Relaxed structures from a DFT study of CH3F adsorbed on bare Mo(110)

They can include metastable forms and reference structures, such as a clean host or a free molecule. Learned potentials proposed many of the starting structures, and made any amorphous part.

A slab (CFH3Mo64), relaxed in r2SCAN+rVV10 with the first 32 atoms held:
69
Lattice="10.8912 0 0 -3.6304 10.2683 0 0 0 24" pbc="T T F"
Mo 0.908 1.284 5
Mo 3.63 1.284 5
Mo 6.353 1.284 5
Mo 9.076 1.284 5
Mo 0 3.851 5
Mo 2.723 3.851 5
Mo 5.446 3.851 5
Mo 8.168 3.851 5
Mo -0.908 6.418 5
Mo 1.815 6.418 5
Mo 4.538 6.418 5
Mo 7.261 6.418 5
Mo -1.815 8.985 5
Mo 0.908 8.985 5
Mo 3.63 8.985 5
Mo 6.353 8.985 5
Mo 0 0 7.223
Mo 2.723 0 7.223
Mo 5.446 0 7.223
Mo 8.168 0 7.223
Mo -0.908 2.567 7.223
Mo 1.815 2.567 7.223
Mo 4.538 2.567 7.223
Mo 7.261 2.567 7.223
Mo -1.815 5.134 7.223
Mo 0.908 5.134 7.223
Mo 3.63 5.134 7.223
Mo 6.353 5.134 7.223
Mo -2.723 7.701 7.223
Mo 0 7.701 7.223
Mo 2.723 7.701 7.223
Mo 5.446 7.701 7.223
Mo -0.001 3.852 9.45
Mo 3.632 8.984 9.45
Mo 0.905 1.283 9.452
Mo 3.633 1.286 9.455
Mo 6.345 1.29 9.458
Mo 9.076 1.282 9.45
Mo 2.732 3.845 9.457
Mo 5.444 3.848 9.457
Mo 8.17 3.85 9.454
Mo -0.908 6.417 9.455
Mo 1.814 6.417 9.451
Mo 4.538 6.419 9.454
Mo 7.259 6.414 9.457
Mo -1.813 8.987 9.456
Mo 0.908 8.983 9.454
Mo 6.353 8.984 9.455
Mo 10.888 0 11.589
Mo -0.908 2.567 11.588
Mo 1.802 2.562 11.567
Mo 7.273 2.569 11.573
Mo -1.81 5.136 11.589
Mo 0.907 5.133 11.589
Mo 3.628 5.146 11.572
Mo 6.361 5.146 11.581
Mo -2.722 7.703 11.592
Mo 0.001 7.698 11.59
Mo 2.723 7.7 11.587
Mo 5.446 7.706 11.588
Mo -0.915 10.256 11.582
Mo 1.814 10.255 11.569
Mo 4.538 10.267 11.587
Mo 4.536 2.564 11.66
F 4.593 2.645 14.03
H 3.777 0.92 14.734
H 2.708 2.364 14.741
C 3.712 1.988 14.933
H 4.057 2.242 15.932

A slab (CFH3Mo64), relaxed in r2SCAN+rVV10 with the first 32 atoms held:
69
Lattice="10.8912 0 0 -3.6304 10.2683 0 0 0 24" pbc="T T F"
Mo 0.908 1.284 5
Mo 3.63 1.284 5
Mo 6.353 1.284 5
Mo 9.076 1.284 5
Mo 0 3.851 5
Mo 2.723 3.851 5
Mo 5.446 3.851 5
Mo 8.168 3.851 5
Mo -0.908 6.418 5
Mo 1.815 6.418 5
Mo 4.538 6.418 5
Mo 7.261 6.418 5
Mo -1.815 8.985 5
Mo 0.908 8.985 5
Mo 3.63 8.985 5
Mo 6.353 8.985 5
Mo 0 0 7.223
Mo 2.723 0 7.223
Mo 5.446 0 7.223
Mo 8.168 0 7.223
Mo -0.908 2.567 7.223
Mo 1.815 2.567 7.223
Mo 4.538 2.567 7.223
Mo 7.261 2.567 7.223
Mo -1.815 5.134 7.223
Mo 0.908 5.134 7.223
Mo 3.63 5.134 7.223
Mo 6.353 5.134 7.223
Mo -2.723 7.701 7.223
Mo 0 7.701 7.223
Mo 2.723 7.701 7.223
Mo 5.446 7.701 7.223
Mo 6.355 1.283 9.45
Mo 0.909 1.286 9.456
Mo 3.631 1.281 9.452
Mo 9.076 1.283 9.455
Mo 8.169 3.849 9.451
Mo -0.002 3.851 9.454
Mo 2.724 3.853 9.456
Mo 5.437 3.857 9.457
Mo -0.908 6.419 9.45
Mo 1.824 6.412 9.458
Mo 4.536 6.415 9.457
Mo 7.263 6.418 9.454
Mo -1.816 8.985 9.454
Mo 0.907 8.984 9.45
Mo 3.63 8.986 9.454
Mo 6.351 8.982 9.457
Mo 0.002 0.001 11.591
Mo 5.446 0 11.588
Mo 8.169 0.005 11.589
Mo 1.806 2.555 11.581
Mo 4.538 2.553 11.567
Mo 7.26 2.567 11.588
Mo 9.98 2.567 11.591
Mo -1.816 5.134 11.587
Mo 0.896 5.128 11.571
Mo 6.366 5.137 11.571
Mo -2.719 7.702 11.588
Mo -0.001 7.701 11.586
Mo 2.721 7.714 11.573
Mo 5.454 7.712 11.582
Mo -0.906 10.266 11.589
Mo 3.63 5.132 11.659
F 3.675 5.206 14.033
H 4.442 3.45 14.713
H 2.65 3.595 14.733
C 3.594 4.101 14.925
H 3.642 4.517 15.929

A slab (CFH3Mo64), relaxed in r2SCAN+rVV10 with the first 32 atoms held:
69
Lattice="10.8912 0 0 -3.6304 10.2683 0 0 0 24" pbc="T T F"
Mo 0.908 1.284 5
Mo 3.63 1.284 5
Mo 6.353 1.284 5
Mo 9.076 1.284 5
Mo 0 3.851 5
Mo 2.723 3.851 5
Mo 5.446 3.851 5
Mo 8.168 3.851 5
Mo -0.908 6.418 5
Mo 1.815 6.418 5
Mo 4.538 6.418 5
Mo 7.261 6.418 5
Mo -1.815 8.985 5
Mo 0.908 8.985 5
Mo 3.63 8.985 5
Mo 6.353 8.985 5
Mo 0 0 7.223
Mo 2.723 0 7.223
Mo 5.446 0 7.223
Mo 8.168 0 7.223
Mo -0.908 2.567 7.223
Mo 1.815 2.567 7.223
Mo 4.538 2.567 7.223
Mo 7.261 2.567 7.223
Mo -1.815 5.134 7.223
Mo 0.908 5.134 7.223
Mo 3.63 5.134 7.223
Mo 6.353 5.134 7.223
Mo -2.723 7.701 7.223
Mo 0 7.701 7.223
Mo 2.723 7.701 7.223
Mo 5.446 7.701 7.223
Mo -1.813 8.984 9.45
Mo 0.899 1.29 9.457
Mo 3.631 1.282 9.451
Mo 6.352 1.284 9.454
Mo 9.078 1.286 9.456
Mo -0.002 3.848 9.457
Mo 8.178 3.845 9.458
Mo 2.724 3.85 9.454
Mo 5.445 3.852 9.45
Mo -0.908 6.419 9.454
Mo 1.813 6.414 9.457
Mo 4.537 6.417 9.455
Mo 7.26 6.417 9.451
Mo 0.908 8.984 9.455
Mo 3.632 8.987 9.456
Mo 6.354 8.982 9.452
Mo 5.442 0 11.59
Mo 1.828 2.569 11.572
Mo 4.537 2.567 11.587
Mo 7.25 2.561 11.57
Mo -1.817 5.147 11.573
Mo 0.916 5.146 11.581
Mo 3.635 5.136 11.588
Mo 6.352 5.133 11.587
Mo -2.722 7.701 11.588
Mo 0 7.707 11.589
Mo 2.725 7.703 11.592
Mo 5.447 7.699 11.589
Mo -0.908 10.267 11.588
Mo 4.529 10.257 11.583
Mo 7.26 10.254 11.566
Mo 9.982 2.565 11.66
F -0.845 2.65 14.028
H 10.434 0.78 14.727
H 8.714 1.298 14.757
C 9.745 1.597 14.936
H 9.888 2.006 15.933

A slab (CFH3Mo64), relaxed in r2SCAN+rVV10 with the first 32 atoms held:
69
Lattice="10.8912 0 0 -3.6304 10.2683 0 0 0 24" pbc="T T F"
Mo 0.908 1.284 5
Mo 3.63 1.284 5
Mo 6.353 1.284 5
Mo 9.076 1.284 5
Mo 0 3.851 5
Mo 2.723 3.851 5
Mo 5.446 3.851 5
Mo 8.168 3.851 5
Mo -0.908 6.418 5
Mo 1.815 6.418 5
Mo 4.538 6.418 5
Mo 7.261 6.418 5
Mo -1.815 8.985 5
Mo 0.908 8.985 5
Mo 3.63 8.985 5
Mo 6.353 8.985 5
Mo 0 0 7.223
Mo 2.723 0 7.223
Mo 5.446 0 7.223
Mo 8.168 0 7.223
Mo -0.908 2.567 7.223
Mo 1.815 2.567 7.223
Mo 4.538 2.567 7.223
Mo 7.261 2.567 7.223
Mo -1.815 5.134 7.223
Mo 0.908 5.134 7.223
Mo 3.63 5.134 7.223
Mo 6.353 5.134 7.223
Mo -2.723 7.701 7.223
Mo 0 7.701 7.223
Mo 2.723 7.701 7.223
Mo 5.446 7.701 7.223
Mo -0.906 6.416 9.45
Mo 0.906 1.281 9.456
Mo 3.63 1.284 9.455
Mo 6.352 1.283 9.45
Mo 9.075 1.285 9.454
Mo 5.446 3.849 9.454
Mo 0.001 3.851 9.455
Mo 2.725 3.854 9.457
Mo 8.17 3.85 9.451
Mo 1.814 6.418 9.454
Mo 4.54 6.42 9.457
Mo 7.251 6.423 9.457
Mo -1.813 8.985 9.452
Mo 0.908 8.986 9.45
Mo 3.639 8.978 9.458
Mo 6.351 8.982 9.456
Mo 0.008 0.012 11.582
Mo 2.725 0 11.589
Mo 5.446 0 11.587
Mo 8.171 0.012 11.571
Mo -0.909 2.57 11.591
Mo 1.814 2.564 11.592
Mo 4.538 2.562 11.588
Mo 7.261 2.567 11.587
Mo -1.815 5.135 11.589
Mo 0.902 5.132 11.589
Mo 3.622 5.122 11.581
Mo 6.355 5.121 11.571
Mo -2.709 7.706 11.566
Mo 0 7.7 11.588
Mo 2.711 7.698 11.573
Mo 5.446 7.704 11.66
F 5.396 7.615 14.03
H 7.311 7.668 14.714
H 6.411 9.224 14.751
C 6.359 8.152 14.93
H 6.002 7.919 15.93

A slab (CFH3Mo64), relaxed in rev-vdW-DF2 with the first 32 atoms held:
69
Lattice="10.9054 0 0 -3.6351 10.2817 0 0 0 24.0312" pbc="T T F"
Mo 0.909 1.286 5.007
Mo 3.635 1.286 5.007
Mo 6.361 1.286 5.007
Mo 9.088 1.286 5.007
Mo 0 3.856 5.007
Mo 2.727 3.856 5.007
Mo 5.453 3.856 5.007
Mo 8.179 3.856 5.007
Mo -0.909 6.426 5.007
Mo 1.817 6.426 5.007
Mo 4.544 6.426 5.007
Mo 7.27 6.426 5.007
Mo -1.817 8.997 5.007
Mo 0.909 8.997 5.007
Mo 3.635 8.997 5.007
Mo 6.361 8.997 5.007
Mo 0 0 7.232
Mo 2.727 0 7.232
Mo 5.453 0 7.232
Mo 8.179 0 7.232
Mo -0.909 2.57 7.232
Mo 1.817 2.57 7.232
Mo 4.544 2.57 7.232
Mo 7.27 2.57 7.232
Mo -1.817 5.141 7.232
Mo 0.909 5.141 7.232
Mo 3.635 5.141 7.232
Mo 6.361 5.141 7.232
Mo -2.727 7.711 7.232
Mo 0 7.711 7.232
Mo 2.727 7.711 7.232
Mo 5.453 7.711 7.232
Mo 0.901 1.292 9.468
Mo 3.635 1.284 9.461
Mo 6.359 1.284 9.463
Mo 9.09 1.289 9.467
Mo -0.002 3.852 9.469
Mo 2.728 3.856 9.465
Mo 5.452 3.857 9.461
Mo 8.188 3.851 9.467
Mo -0.909 6.428 9.464
Mo 1.815 6.422 9.467
Mo 4.543 6.426 9.465
Mo 7.269 6.426 9.462
Mo -1.816 8.996 9.461
Mo 0.909 8.995 9.465
Mo 3.637 8.999 9.466
Mo 6.362 8.995 9.464
Mo 5.451 0 11.601
Mo 1.83 2.573 11.585
Mo 4.545 2.571 11.601
Mo 7.259 2.565 11.58
Mo 3.639 5.143 11.601
Mo 6.36 5.14 11.601
Mo -1.819 5.153 11.585
Mo 0.917 5.152 11.595
Mo -2.726 7.711 11.601
Mo 0 7.716 11.6
Mo 2.728 7.713 11.604
Mo 5.454 7.709 11.602
Mo -0.909 10.28 11.599
Mo 4.537 10.271 11.597
Mo 7.268 10.27 11.582
Mo 9.995 2.569 11.667
F -0.816 2.668 14.085
H 9.36 0.893 14.804
H 8.219 2.297 14.834
C 9.25 1.965 15.008
H 9.605 2.233 16.009

A slab (CFH3Mo64), relaxed in vdW-DF2 with the first 32 atoms held:
69
Lattice="11.1831 0 0 -3.7277 10.5435 0 0 0 24.6432" pbc="T T F"
Mo 0.932 1.318 5.134
Mo 3.727 1.318 5.134
Mo 6.523 1.318 5.134
Mo 9.319 1.318 5.134
Mo 0 3.954 5.134
Mo 2.796 3.954 5.134
Mo 5.592 3.954 5.134
Mo 8.387 3.954 5.134
Mo -0.932 6.59 5.134
Mo 1.864 6.59 5.134
Mo 4.66 6.59 5.134
Mo 7.456 6.59 5.134
Mo -1.864 9.226 5.134
Mo 0.932 9.226 5.134
Mo 3.727 9.226 5.134
Mo 6.523 9.226 5.134
Mo 0 0 7.417
Mo 2.796 0 7.417
Mo 5.592 0 7.417
Mo 8.387 0 7.417
Mo -0.932 2.636 7.417
Mo 1.864 2.636 7.417
Mo 4.66 2.636 7.417
Mo 7.456 2.636 7.417
Mo -1.864 5.272 7.417
Mo 0.932 5.272 7.417
Mo 3.727 5.272 7.417
Mo 6.523 5.272 7.417
Mo -2.796 7.907 7.417
Mo 0 7.907 7.417
Mo 2.796 7.907 7.417
Mo 5.592 7.907 7.417
Mo 0.924 1.325 9.713
Mo 3.728 1.316 9.706
Mo 6.521 1.318 9.708
Mo 9.322 1.322 9.713
Mo -0.003 3.95 9.715
Mo 8.396 3.949 9.713
Mo 2.797 3.954 9.71
Mo 5.59 3.955 9.706
Mo -0.933 6.591 9.709
Mo 1.861 6.586 9.711
Mo 4.658 6.59 9.71
Mo 7.454 6.59 9.706
Mo -1.862 9.225 9.706
Mo 0.932 9.225 9.71
Mo 3.73 9.228 9.71
Mo 6.524 9.223 9.708
Mo 5.589 0 11.899
Mo 1.878 2.638 11.883
Mo 4.66 2.636 11.899
Mo 7.443 2.63 11.88
Mo -1.866 5.285 11.883
Mo 0.94 5.284 11.892
Mo 3.732 5.274 11.898
Mo 6.522 5.271 11.898
Mo -2.796 7.908 11.899
Mo 0.001 7.913 11.898
Mo 2.797 7.91 11.902
Mo 5.592 7.905 11.899
Mo -0.932 10.542 11.898
Mo 4.651 10.532 11.895
Mo 7.454 10.529 11.878
Mo 10.248 2.634 11.961
F -0.842 2.766 14.492
H 10.28 0.876 15.305
H 8.729 1.786 15.316
C 9.802 1.836 15.479
H 10.054 2.253 16.45

A slab (CFH3Mo64), relaxed in RPBE with the first 32 atoms held:
69
Lattice="10.9969 0 0 -3.6656 10.3679 0 0 0 24.2328" pbc="T T F"
Mo 0.917 1.297 5.049
Mo 3.665 1.297 5.049
Mo 6.415 1.297 5.049
Mo 9.164 1.297 5.049
Mo 0 3.888 5.049
Mo 2.749 3.888 5.049
Mo 5.499 3.888 5.049
Mo 8.247 3.888 5.049
Mo -0.917 6.48 5.049
Mo 1.833 6.48 5.049
Mo 4.582 6.48 5.049
Mo 7.331 6.48 5.049
Mo -1.833 9.072 5.049
Mo 0.917 9.072 5.049
Mo 3.665 9.072 5.049
Mo 6.415 9.072 5.049
Mo 0 0 7.293
Mo 2.749 0 7.293
Mo 5.499 0 7.293
Mo 8.247 0 7.293
Mo -0.917 2.592 7.293
Mo 1.833 2.592 7.293
Mo 4.582 2.592 7.293
Mo 7.331 2.592 7.293
Mo -1.833 5.184 7.293
Mo 0.917 5.184 7.293
Mo 3.665 5.184 7.293
Mo 6.415 5.184 7.293
Mo -2.749 7.776 7.293
Mo 0 7.776 7.293
Mo 2.749 7.776 7.293
Mo 5.499 7.776 7.293
Mo 0.916 1.297 9.548
Mo 3.666 1.296 9.547
Mo 6.415 1.296 9.548
Mo 9.165 1.297 9.549
Mo -0.001 3.887 9.549
Mo 2.749 3.888 9.548
Mo 5.498 3.888 9.547
Mo 8.248 3.888 9.548
Mo -0.917 6.48 9.548
Mo 1.832 6.479 9.549
Mo 4.582 6.48 9.548
Mo 7.331 6.48 9.547
Mo -1.833 9.072 9.547
Mo 0.916 9.071 9.548
Mo 3.666 9.072 9.548
Mo 6.415 9.072 9.548
Mo 2.749 0 11.693
Mo 5.498 0 11.694
Mo 1.834 2.592 11.692
Mo 4.582 2.592 11.693
Mo 7.329 2.591 11.69
Mo 10.08 2.591 11.699
Mo -1.834 5.186 11.692
Mo 0.918 5.186 11.692
Mo 3.667 5.185 11.693
Mo 6.414 5.184 11.693
Mo -2.75 7.776 11.693
Mo 0 7.777 11.693
Mo 2.75 7.777 11.694
Mo 5.498 7.776 11.694
Mo 4.581 10.366 11.693
Mo 7.331 10.365 11.691
F 9.931 2.735 15.683
H 9.462 0.795 16.126
H 8.1 1.976 16.185
C 9.162 1.812 16.417
H 9.349 1.974 17.488
